Relaxed surfaces of Sr2Bi2O7 (Imma)

Miller indices refer to the conventional cell with roughly a = 7.8 Å, b = 10.8 Å, c = 7.9 Å. A slab's termination, or an adsorbate's site, needn't be the most stable one. Unless it was free, the lattice is the bulk crystal's, which may come from another functional.

A (001) slab (12 Bi, 42 O and 12 Sr atoms), relaxed in r2SCAN+rVV10:
66
Lattice="7.7907 0 0 0 10.7702 0 0 0 27.1924" pbc="T T F"
Bi 5.945 8.078 7.739
O 0.3 0.291 7.863
O 0.3 5.094 7.863
O 3.992 8.078 8.091
Sr 0.186 2.693 8.474
O 6.02 6.71 9.326
O 6.02 9.445 9.326
Sr 3.695 5.785 9.455
O 1.691 7.347 9.508
O 1.691 8.808 9.508
Sr 3.695 10.37 9.455
Bi 0.016 5.699 9.735
Bi 0.016 10.456 9.735
O 1.65 1.196 10.09
O 6.452 1.316 10.051
O 6.452 4.07 10.051
O 1.65 4.189 10.09
O 4.002 2.693 10.761
Bi 2.056 2.693 11.542
Bi 5.943 2.693 11.547
O 7.775 6.527 11.563
O 7.775 9.628 11.563
O 3.913 6.376 11.777
Sr 5.8 8.078 11.784
O 3.913 9.779 11.777
Sr 1.979 8.078 11.954
O 0.102 2.693 12.435
O 2.336 1.269 13.071
O 5.601 1.281 13.091
O 2.336 4.116 13.071
O 5.601 4.104 13.091
Sr 0.056 0 13.596
Bi 3.967 0 13.596
Sr 0.056 5.385 13.596
Bi 3.967 5.385 13.596
O 2.336 6.655 14.121
O 5.601 6.666 14.102
O 2.336 9.501 14.121
O 5.601 9.489 14.102
O 0.102 8.078 14.757
Sr 1.979 2.693 15.238
O 3.913 0.991 15.416
Sr 5.8 2.693 15.408
O 3.913 4.394 15.416
O 7.775 1.142 15.63
O 7.775 4.243 15.63
Bi 5.943 8.078 15.645
Bi 2.056 8.078 15.65
O 4.002 8.078 16.431
O 1.65 6.581 17.102
O 6.452 6.701 17.142
O 6.452 9.455 17.142
O 1.65 9.574 17.102
Bi 0.016 0.314 17.458
Bi 0.016 5.071 17.458
Sr 3.695 0.4 17.737
O 1.691 1.962 17.684
O 1.691 3.423 17.684
Sr 3.695 4.985 17.737
O 6.02 1.325 17.866
O 6.02 4.06 17.866
Sr 0.186 8.078 18.719
O 3.992 2.693 19.102
O 0.3 5.676 19.33
O 0.3 10.479 19.33
Bi 5.945 2.693 19.453

A (001) slab (12 Bi, 42 O and 12 Sr atoms), relaxed in r2SCAN+rVV10 with the first 22 atoms held:
66
Lattice="7.7907 0 0 0 10.7702 0 0 0 26.5071" pbc="T T F"
O 3.895 2.693 11.631
O 0 6.41 12.253
O 0 9.745 12.253
Bi 1.948 2.693 12.444
Bi 5.843 2.693 12.444
Sr 1.948 8.078 12.444
Sr 5.843 8.078 12.444
O 3.895 6.41 12.635
O 3.895 9.745 12.635
O 0 2.693 13.257
O 2.245 1.276 13.942
O 5.546 1.276 13.942
O 2.245 4.109 13.942
O 5.546 4.109 13.942
Sr 0 0 14.409
Bi 3.895 0 14.409
Sr 0 5.385 14.409
Bi 3.895 5.385 14.409
O 2.245 6.661 14.876
O 5.546 6.661 14.876
O 2.245 9.494 14.876
O 5.546 9.494 14.876
O 0 8.078 7.776
O 3.895 1.96 8.503
O 3.895 3.426 8.503
Bi 1.963 8.078 8.523
Bi 5.828 8.078 8.523
O 0 0.896 8.662
O 0 4.49 8.662
Sr 1.654 2.693 8.827
Sr 6.137 2.693 8.827
O 3.895 8.078 9.523
O 1.704 6.631 9.976
O 6.087 6.631 9.976
O 1.704 9.524 9.976
O 6.087 9.524 9.976
Bi 0 5.454 10.449
Bi 0 10.702 10.449
Sr 3.895 0.094 10.5
Sr 3.895 5.292 10.5
O 1.619 1.279 10.943
O 6.172 1.279 10.943
O 1.619 4.106 10.943
O 6.172 4.106 10.943
O 0 8.078 15.437
O 3.895 0.939 16.245
O 3.895 4.446 16.245
O 0 1.221 16.391
Sr 1.997 2.693 16.439
Sr 5.793 2.693 16.439
O 0 4.164 16.391
Bi 1.891 8.078 16.385
Bi 5.9 8.078 16.385
O 3.895 8.078 17.2
O 1.526 6.602 17.815
O 6.264 6.602 17.815
O 1.526 9.553 17.815
O 6.264 9.553 17.815
Bi 0 0.277 18.163
Bi 0 5.109 18.163
Sr 3.895 5.6 18.339
Sr 3.895 10.555 18.339
O 1.719 1.188 18.777
O 6.072 1.188 18.777
O 1.719 4.198 18.777
O 6.072 4.198 18.777

A (001) slab (20 Bi, 70 O and 20 Sr atoms), relaxed in r2SCAN+rVV10 with the first 40 atoms held:
110
Lattice="7.7907 0 0 0 10.7702 0 0 0 35.0539" pbc="T T F"
O 2.245 6.661 14.063
O 5.546 6.661 14.063
O 2.245 9.494 14.063
O 5.546 9.494 14.063
O 0 8.078 14.748
O 3.895 1.025 15.37
O 3.895 4.36 15.37
Sr 1.948 2.693 15.562
Sr 5.843 2.693 15.562
Bi 1.948 8.078 15.562
Bi 5.843 8.078 15.562
O 0 1.025 15.753
O 0 4.36 15.753
O 3.895 8.078 16.375
O 1.65 6.661 17.06
O 6.14 6.661 17.06
O 1.65 9.494 17.06
O 6.14 9.494 17.06
Bi 0 0 17.527
Sr 3.895 0 17.527
Bi 0 5.385 17.527
Sr 3.895 5.385 17.527
O 1.65 1.276 17.994
O 6.14 1.276 17.994
O 1.65 4.109 17.994
O 6.14 4.109 17.994
O 3.895 2.693 18.679
O 0 6.41 19.301
O 0 9.745 19.301
Bi 1.948 2.693 19.492
Bi 5.843 2.693 19.492
Sr 1.948 8.078 19.492
Sr 5.843 8.078 19.492
O 3.895 6.41 19.684
O 3.895 9.745 19.684
O 0 2.693 20.305
O 2.245 1.276 20.991
O 5.546 1.276 20.991
O 2.245 4.109 20.991
O 5.546 4.109 20.991
Bi 5.887 8.078 7.745
O 0.263 0.291 7.878
O 0.263 5.094 7.878
O 3.932 8.078 8.088
Sr 0.141 2.693 8.486
O 5.954 6.708 9.329
O 5.954 9.448 9.329
Sr 3.616 5.787 9.433
Sr 3.616 10.369 9.433
O 1.613 7.347 9.494
O 1.613 8.808 9.494
Bi 7.738 5.693 9.747
Bi 7.738 10.462 9.747
O 6.381 1.32 10.038
O 6.381 4.065 10.038
O 1.582 1.197 10.123
O 1.582 4.188 10.123
O 3.925 2.693 10.779
Bi 5.871 2.693 11.538
Bi 1.985 2.693 11.578
O 7.707 6.517 11.578
O 7.707 9.638 11.578
O 3.841 6.356 11.757
Sr 5.737 8.078 11.771
O 3.841 9.799 11.757
Sr 1.901 8.078 11.926
O 0.021 2.693 12.434
O 2.252 1.294 13.12
O 5.55 1.282 13.073
O 2.252 4.091 13.12
O 5.55 4.103 13.073
Bi 3.898 0.034 13.564
Sr 7.786 0.087 13.591
Sr 7.786 5.298 13.591
Bi 3.898 5.351 13.564
Bi 3.898 5.419 21.49
Sr 7.786 5.472 21.463
Bi 3.898 10.736 21.49
Sr 7.786 10.683 21.463
O 2.252 6.679 21.934
O 2.252 9.476 21.934
O 5.55 6.667 21.98
O 5.55 9.488 21.98
O 0.021 8.078 22.62
Sr 1.901 2.693 23.128
O 3.841 0.971 23.297
Sr 5.737 2.693 23.283
O 3.841 4.414 23.297
O 7.707 1.132 23.476
O 7.707 4.253 23.476
Bi 1.985 8.078 23.476
Bi 5.871 8.078 23.516
O 3.925 8.078 24.275
O 1.582 6.582 24.931
O 1.582 9.574 24.931
O 6.381 6.705 25.016
O 6.381 9.45 25.016
Bi 7.738 0.308 25.307
Bi 7.738 5.077 25.307
Sr 3.616 0.401 25.621
O 1.613 1.962 25.56
O 1.613 3.423 25.56
Sr 3.616 4.984 25.621
O 5.954 1.323 25.725
O 5.954 4.062 25.725
Sr 0.141 8.078 26.568
O 3.932 2.693 26.966
O 0.263 5.676 27.176
O 0.263 10.479 27.176
Bi 5.887 2.693 27.309
